Relaxed structures: R-3m BaGeF6(11-20) on I4/mmm BaO2(110)

3 cells of BaGeF6(11-20) on 5 of BaO2(110), with [2-201] along [3-3-1]; the film is strained by +2.6% and +0.1% in the plane and −0.4% along its normal. The learned potential PET-MAD placed the film on the substrate, for up to three pairs of terminations. DFT then relaxed up to 6 Å on each side of the interface, with the rest of the substrate held and the rest of the film rigid, and the same atoms of each slab alone.

The strained slab of R-3m BaGeF6(11-20) alone (15 Ba, 90 F and 15 Ge atoms), relaxed in r2SCAN+rVV10:
120
Lattice="2.2947 8.4255 0 -9.6887 4.2127 0 0 0 30.24" pbc="T T F"
F -2.948 1.352 6.583
F -5.304 2.577 6.577
F -5.413 5.565 6.583
F -7.769 6.791 6.577
F -0.545 6.791 6.577
F -7.878 9.777 6.584
Ge -4.128 1.969 7.759
F -3.137 3.501 7.781
F -7.581 4.648 7.79
F -0.357 4.648 7.79
Ge -6.592 6.182 7.76
Ge 0.632 6.182 7.76
F -5.6 7.715 7.779
F 1.624 7.714 7.78
F -2.822 8.861 7.79
Ba -0.517 1.968 7.929
Ba -2.982 6.18 7.929
Ba -5.447 10.394 7.929
F -3.029 1.319 9.068
F -5.226 2.628 9.063
F -5.494 5.533 9.068
F -7.691 6.841 9.064
F -0.466 6.84 9.064
F -7.959 9.745 9.068
F -0.384 0.562 10.255
F -0.65 3.373 10.254
F -2.849 4.775 10.255
F -3.116 7.586 10.255
F -5.313 8.987 10.253
F -5.58 11.799 10.254
Ba -5.363 4.075 11.446
Ba -7.827 8.288 11.446
Ba -0.604 8.288 11.446
F -2.785 2.607 11.491
Ge -8.973 4.074 11.509
Ge -1.749 4.073 11.509
F -7.939 5.541 11.488
F -0.714 5.541 11.487
F -5.249 6.819 11.49
Ge -4.215 8.286 11.509
F -3.18 9.753 11.487
F -7.714 11.033 11.492
F -0.41 0.532 12.75
F -0.621 3.404 12.748
F -2.875 4.745 12.75
F -3.086 7.617 12.748
F -5.339 8.957 12.75
F -5.55 11.83 12.748
F -5.254 2.642 13.867
F -5.467 5.515 13.866
F -7.719 6.854 13.867
F -0.495 6.854 13.867
F -7.932 9.728 13.866
F -0.708 9.728 13.866
Ge -4.128 1.971 15.119
Ba -0.516 1.97 15.117
F -3.135 3.463 15.122
F -7.589 4.69 15.117
F -0.365 4.69 15.117
Ge -6.593 6.183 15.119
Ba -2.981 6.183 15.117
Ge 0.631 6.183 15.119
F -5.599 7.676 15.122
F 1.625 7.676 15.122
F -2.829 8.903 15.117
Ba -5.445 10.396 15.117
F -5.254 2.638 16.372
F -5.465 5.511 16.37
F -7.719 6.851 16.372
F -0.495 6.851 16.372
F -7.93 9.723 16.37
F -0.706 9.723 16.37
F -0.41 0.535 17.489
F -0.623 3.409 17.488
F -2.875 4.748 17.489
F -3.088 7.622 17.488
F -5.339 8.961 17.489
F -5.552 11.834 17.488
F -2.787 2.607 18.741
Ge -8.975 4.073 18.729
Ge -1.751 4.073 18.729
F -5.252 6.819 18.741
Ge -4.215 8.286 18.729
F -7.716 11.032 18.741
Ba -5.364 4.076 18.793
F -7.941 5.54 18.757
F -0.717 5.54 18.757
Ba -7.829 8.288 18.793
Ba -0.605 8.288 18.793
F -3.181 9.753 18.757
F -0.386 0.556 19.985
F -0.652 3.368 19.981
F -2.85 4.769 19.985
F -3.117 7.581 19.981
F -5.315 8.982 19.985
F -5.582 11.793 19.981
F -3.031 1.326 21.167
F -5.227 2.635 21.178
F -5.496 5.539 21.167
F -7.692 6.848 21.178
F -0.468 6.848 21.178
F -7.96 9.752 21.167
Ba -0.519 1.968 22.309
Ba -2.983 6.181 22.309
Ba -5.448 10.394 22.309
F -7.583 4.649 22.441
F -0.359 4.649 22.441
F -2.823 8.862 22.441
Ge -4.129 1.97 22.479
F -3.137 3.503 22.465
Ge -6.593 6.183 22.479
Ge 0.631 6.183 22.479
F -5.601 7.715 22.465
F 1.623 7.715 22.465
F -2.95 1.347 23.652
F -5.306 2.573 23.664
F -5.414 5.56 23.652
F -7.771 6.786 23.664
F -0.546 6.786 23.664
F -7.879 9.773 23.652
